Relaxed structures: In0.75Ga0.25As/In0.1875Al0.8125As0.8125Sb0.1875 on In0.1875Al0.8125As0.8125Sb0.1875(001)

Each layer is strained to the substrate's lattice, and an alloy is one quasirandom cell.

Bulk In0.75Ga0.25As, strained in its (001) plane (16 As, 4 Ga and 12 In atoms), relaxed in r2SCAN+rVV10:
32
Lattice="8.2533 0 0 0 8.2533 0 0 0 12.2564" pbc="T T T"
In 4.143 0.022 0.742
In 8.236 0.026 0.731
Ga 4.147 4.106 0.741
In 8.239 4.104 0.73
As 2.173 4.112 2.203
As 6.085 4.125 2.23
As 2.071 0.007 2.3
As 6.183 0 2.326
In 2.129 2.085 3.853
In 6.128 2.087 3.858
In 2.132 6.164 3.857
In 6.134 6.165 3.861
As 0.001 2.075 5.332
As 8.25 6.18 5.359
As 4.129 2.064 5.543
As 4.146 6.188 5.568
Ga 4.142 0.017 6.938
In 8.229 0.017 6.921
Ga 4.145 4.109 6.933
In 8.23 4.111 6.919
As 2.156 4.127 8.338
As 2.162 0 8.365
As 6.093 4.034 8.43
As 6.081 0.094 8.455
In 2.109 2.08 9.932
Ga 6.127 2.082 9.929
In 2.122 6.173 9.932
In 6.137 6.176 9.933
As 8.15 2.065 11.34
As 0.004 6.193 11.435
As 4.216 2.157 11.487
As 4.129 6.094 11.582

Bulk In0.1875Al0.8125As0.8125Sb0.1875, strained in its (001) plane (13 Al, 13 As, 3 In and 3 Sb atoms), relaxed in r2SCAN+rVV10:
32
Lattice="8.2533 0 0 0 8.2533 0 0 0 11.6489" pbc="T T T"
In 0.094 0.003 0.646
Al 4.037 8.239 0.622
Al 4.103 4.146 0.729
In 0.019 4.126 0.76
As 2.181 4.148 2.241
As 6.073 4.158 2.236
As 2.193 8.235 2.221
Sb 6.087 8.243 2.215
Al 2.206 2.072 3.557
Al 2.118 6.184 3.64
Al 6.036 2.164 3.666
Al 6.152 6.114 3.746
Sb 0.028 2.008 5.011
As 0.041 6.236 5.01
As 4.096 6.158 5.14
As 4.082 2.098 5.15
Al 0.112 8.146 6.549
Al 4.034 8.247 6.479
Al 4.102 4.135 6.581
In 0.014 4.203 6.665
As 2.101 8.233 8.018
Sb 6.171 8.238 8.006
As 2.191 4.136 8.097
As 6.057 4.138 8.093
Al 2.106 2.067 9.423
Al 2.117 6.18 9.441
Al 6.139 2.142 9.522
Al 6.126 6.109 9.542
As 0.027 2.105 10.746
As 0.026 6.15 10.75
As 4.087 2.087 10.942
As 4.085 6.167 10.939

A superlattice of the two layers (19 Al, 43 As, 5 Ga, 24 In and 5 Sb atoms), relaxed in r2SCAN:
96
Lattice="8.2533 0 0 0 8.2533 0 0 0 35.8546" pbc="T T T"
Ga 4.101 4.144 0.719
In 4.133 8.24 0.671
In 0.043 4.206 0.82
In 0.005 8.153 0.767
As 6.064 4.151 2.191
As 2.21 4.164 2.267
As 2.108 8.218 2.297
As 6.157 8.229 2.284
In 2.134 2.069 3.818
In 6.127 2.088 3.794
In 6.104 6.165 3.849
In 2.162 6.185 3.917
As 8.249 2.072 5.279
As 8.232 6.183 5.333
As 4.139 2.061 5.501
As 4.167 6.191 5.597
Ga 4.149 0.032 6.92
In 8.222 0.024 6.879
Ga 4.147 4.093 6.912
In 8.226 4.104 6.877
As 2.156 0.004 8.323
As 2.149 4.12 8.301
As 6.087 0.1 8.418
As 6.098 4.027 8.396
In 2.104 2.076 9.893
Ga 6.13 2.076 9.884
In 2.12 6.175 9.886
In 6.14 6.179 9.882
As 8.142 2.057 11.286
As 4.221 2.148 11.43
As 0 6.202 11.387
As 4.134 6.102 11.528
In 8.228 0.034 12.941
Ga 4.161 4.101 12.92
In 8.214 4.1 12.911
In 4.142 0.025 12.956
As 2.166 4.091 14.33
As 6.081 4.117 14.433
As 2.062 0.028 14.502
As 6.181 0.011 14.546
In 2.119 2.125 16.036
In 2.102 6.125 15.963
In 6.123 2.094 16.088
In 6.14 6.162 16.058
As 0.015 2.119 17.547
As 0.026 6.141 17.525
As 4.084 6.159 17.673
As 4.097 2.101 17.752
In 0.104 0 19.041
Al 4.024 8.226 19
Al 4.119 4.165 19.127
In 8.245 4.134 19.18
As 2.181 4.158 20.619
As 2.199 8.232 20.613
Sb 6.079 8.236 20.588
As 6.061 4.169 20.651
Al 2.211 2.079 21.928
Al 6.028 2.157 22.042
Al 2.12 6.183 22.024
Al 6.149 6.125 22.139
Sb 0.027 2.006 23.369
As 0.042 6.237 23.383
As 4.079 2.1 23.523
As 4.093 6.16 23.519
Al 4.032 8.25 24.842
Al 4.102 4.135 24.949
Al 0.114 8.15 24.906
In 0.014 4.197 25.024
As 2.1 8.236 26.365
Sb 6.173 8.241 26.353
As 2.189 4.136 26.456
As 6.059 4.139 26.451
Al 2.107 2.06 27.764
Al 2.117 6.189 27.782
Al 6.14 2.138 27.866
Al 6.129 6.116 27.885
As 0.03 2.089 29.077
As 0.03 6.165 29.084
As 4.087 2.076 29.272
As 4.085 6.177 29.27
In 0.09 0.004 30.646
Al 4.042 8.239 30.613
In 0.038 4.123 30.709
Al 4.096 4.144 30.679
As 6.08 4.154 32.139
As 2.186 4.141 32.196
As 2.199 8.233 32.21
Sb 6.084 8.243 32.219
Al 2.215 2.076 33.529
Al 6.047 2.206 33.609
Al 2.119 6.167 33.604
Al 6.164 6.063 33.679
As 0.032 6.154 34.935
Sb 0.026 2.077 34.957
As 4.105 2.181 35.084
As 4.119 6.073 35.056
